Relaxed structures: P2/c GdTaO4(001) on P63/mmc WSe2(0001)

2 cells of GdTaO4(001) on 6 of WSe2(0001), with [010] along [1-100]; the film is strained by +4.6% and −3.7% in the plane and +0.3% along its normal. The learned potential PET-MAD placed the film on the substrate, for up to three pairs of terminations. DFT then relaxed up to 6 Å on each side of the interface, with the rest of the substrate held and the rest of the film rigid, and the same atoms of each slab alone.

The interface (14 Gd, 56 O, 48 Se, 14 Ta and 24 W atoms), relaxed in r2SCAN+rVV10:
156
Lattice="0 5.7146 0 -9.8979 0 0 0 0 57.6" pbc="T T F"
Se -8.242 0.946 6.957
Se -4.942 0.946 6.957
Se -1.643 0.946 6.957
Se -9.892 3.803 6.957
Se -6.592 3.803 6.957
Se -3.293 3.803 6.957
W -9.894 1.898 8.62
W -6.595 1.898 8.62
W -3.296 1.898 8.62
W -8.245 4.755 8.62
W -4.945 4.755 8.62
W -1.646 4.755 8.62
Se -8.245 0.945 10.281
Se -4.945 0.945 10.281
Se -1.646 0.945 10.281
Se -9.894 3.803 10.281
Se -6.595 3.803 10.281
Se -3.296 3.803 10.281
Se -6.599 1.905 13.597
Se -3.299 1.905 13.597
Se 0 1.905 13.597
Se -8.248 4.762 13.597
Se -4.949 4.762 13.597
Se -1.65 4.762 13.597
W -8.248 0.952 15.263
W -4.949 0.952 15.263
W -1.65 0.952 15.263
W -6.599 3.81 15.263
W -3.299 3.81 15.263
W 0 3.81 15.263
Se -6.599 1.905 16.929
Se -3.299 1.905 16.929
Se 0 1.905 16.929
Se -8.248 4.762 16.929
Se -4.949 4.762 16.929
Se -1.65 4.762 16.929
Se -8.248 0.952 20.138
Se -4.949 0.952 20.138
Se -1.65 0.952 20.138
Se -6.599 3.81 20.138
Se -3.299 3.81 20.138
Se 0 3.81 20.138
W -6.599 1.905 21.805
W -3.299 1.905 21.805
W 0 1.905 21.805
W -8.248 4.762 21.805
W -4.949 4.762 21.805
W -1.65 4.762 21.805
Se -8.248 0.952 23.471
Se -4.949 0.952 23.471
Se -1.65 0.952 23.471
Se -6.599 3.81 23.471
Se -3.299 3.81 23.471
Se 0 3.81 23.471
Se -4.947 2.818 26.746
Se -8.247 2.831 26.756
Se -1.646 2.837 26.754
Se -9.892 5.691 26.765
Se -6.599 5.673 26.757
Se -3.297 5.686 26.75
W -6.595 1.866 28.414
W -3.297 1.876 28.416
W 0.001 1.885 28.422
W -8.246 4.729 28.429
W -4.942 4.718 28.411
W -1.651 4.742 28.419
Se -8.238 2.823 30.071
Se -4.953 2.812 30.08
Se -1.651 2.846 30.077
Se -6.579 5.669 30.084
Se -3.309 5.687 30.078
Se -0.002 5.697 30.098
O -2.25 1.445 32.738
O -7.157 1.505 32.734
O -9.067 3.953 32.924
O -4.096 3.961 32.919
Gd -5.513 0.005 33.774
Ta -7.963 2.768 33.793
Ta -3.014 2.752 33.782
Gd -0.57 5.705 33.767
O -1.715 3.937 34.495
O -6.67 3.962 34.502
O -9.241 1.849 34.936
O -4.294 1.863 34.94
O -6.82 1.241 35.313
O -1.872 1.235 35.313
O -9.303 4.931 35.59
O -4.355 4.941 35.59
Ta -8.15 0.448 36.439
Ta -3.198 0.448 36.443
Gd -5.692 3.074 36.425
Gd -0.742 3.068 36.423
O -7.05 4.891 37.228
O -2.101 4.887 37.228
O -9.465 1.186 37.71
O -4.515 1.188 37.713
O -7.143 1.896 37.814
O -2.192 1.894 37.816
O -9.602 3.86 38.314
O -4.653 3.86 38.314
Ta -8.443 2.612 39.086
Ta -3.494 2.612 39.086
Gd -5.968 5.713 39.09
Gd -1.019 5.713 39.09
O -7.279 3.857 39.857
O -2.33 3.857 39.857
O -7.434 1.165 40.408
O -2.486 1.165 40.408
O -9.745 1.94 40.423
O -4.796 1.94 40.423
O -4.953 4.962 40.971
O -0.004 4.962 40.971
Ta -8.737 0.492 41.742
Ta -3.788 0.492 41.742
Gd -6.266 3.106 41.74
Gd -1.317 3.106 41.74
O -7.575 4.96 42.512
O -2.626 4.96 42.512
O -5.093 1.162 43.079
O -0.144 1.162 43.079
O -7.729 1.941 43.062
O -2.78 1.941 43.062
O -5.249 3.86 43.621
O -0.3 3.86 43.621
Ta -9.039 2.612 44.393
Ta -4.09 2.612 44.393
Gd -6.564 5.713 44.397
Gd -1.615 5.713 44.397
O -7.875 3.857 45.164
O -2.926 3.857 45.164
O -8.018 1.179 45.745
O -3.069 1.179 45.745
O -5.395 1.9 45.658
O -0.446 1.9 45.658
O -5.489 4.884 46.216
O -0.54 4.884 46.216
Ta -9.336 0.434 47.014
Ta -4.387 0.434 47.014
Gd -6.834 3.071 47.04
Gd -1.885 3.071 47.04
O -8.158 4.938 47.848
O -3.209 4.938 47.848
O -5.724 1.218 48.127
O -0.775 1.218 48.127
O -8.242 1.873 48.547
O -3.293 1.873 48.547
O -5.851 3.954 48.925
O -0.902 3.954 48.925
Gd -6.99 0.02 49.608
Gd -2.041 0.02 49.608
Ta -9.508 2.803 49.702
Ta -4.559 2.803 49.702
O -8.435 4.036 50.549
O -3.486 4.036 50.549
O -5.417 1.528 50.724
O -0.468 1.528 50.724

The strained slab of P2/c GdTaO4(001) alone (14 Gd, 56 O and 14 Ta atoms), relaxed in r2SCAN+rVV10:
84
Lattice="0 5.7146 0 -9.8979 0 0 0 0 32" pbc="T T F"
O -7.148 1.466 6.972
O -2.199 1.466 6.972
O -9.054 3.94 7.164
O -4.105 3.94 7.164
Ta -7.963 2.736 8.02
Ta -3.014 2.736 8.02
Gd -5.521 5.689 8.052
Gd -0.572 5.689 8.052
O -6.676 3.918 8.763
O -1.728 3.918 8.763
O -9.237 1.824 9.18
O -4.288 1.824 9.18
O -6.819 1.199 9.573
O -1.87 1.199 9.573
O -9.309 4.904 9.858
O -4.36 4.904 9.858
Ta -8.147 0.414 10.702
Ta -3.198 0.414 10.702
Gd -5.692 3.036 10.678
Gd -0.743 3.036 10.678
O -7.052 4.854 11.491
O -2.103 4.854 11.491
O -9.465 1.154 11.97
O -4.516 1.154 11.97
O -7.142 1.86 12.073
O -2.193 1.86 12.073
O -9.602 3.824 12.573
O -4.653 3.824 12.573
Ta -8.444 2.577 13.344
Ta -3.494 2.577 13.344
Gd -5.968 5.677 13.349
Gd -1.019 5.677 13.349
O -7.279 3.821 14.115
O -2.33 3.821 14.115
O -7.435 1.129 14.667
O -2.486 1.129 14.667
O -9.745 1.905 14.681
O -4.796 1.905 14.681
O -4.953 4.926 15.229
O -0.004 4.926 15.229
Ta -8.738 0.456 16.001
Ta -3.789 0.456 16.001
Gd -6.266 3.07 15.999
Gd -1.317 3.07 15.999
O -7.575 4.925 16.77
O -2.626 4.925 16.77
O -5.093 1.126 17.337
O -0.144 1.126 17.337
O -7.729 1.905 17.32
O -2.78 1.905 17.32
O -5.249 3.824 17.88
O -0.3 3.824 17.88
Ta -9.039 2.577 18.651
Ta -4.09 2.577 18.651
Gd -6.564 5.677 18.656
Gd -1.615 5.677 18.656
O -7.875 3.821 19.422
O -2.926 3.821 19.422
O -5.396 1.864 19.916
O -0.447 1.864 19.916
O -8.019 1.143 20.004
O -3.07 1.143 20.004
O -5.489 4.848 20.475
O -0.541 4.848 20.475
Ta -9.336 0.398 21.272
Ta -4.387 0.398 21.272
Gd -6.835 3.035 21.298
Gd -1.886 3.035 21.298
O -8.158 4.902 22.106
O -3.209 4.902 22.106
O -5.724 1.182 22.385
O -0.775 1.182 22.385
O -8.242 1.838 22.806
O -3.293 1.838 22.806
O -5.851 3.918 23.183
O -0.902 3.918 23.183
Gd -6.99 5.699 23.866
Gd -2.041 5.699 23.866
Ta -9.508 2.768 23.961
Ta -4.559 2.768 23.961
O -8.435 4 24.807
O -3.486 4 24.807
O -5.417 1.492 24.982
O -0.468 1.492 24.982
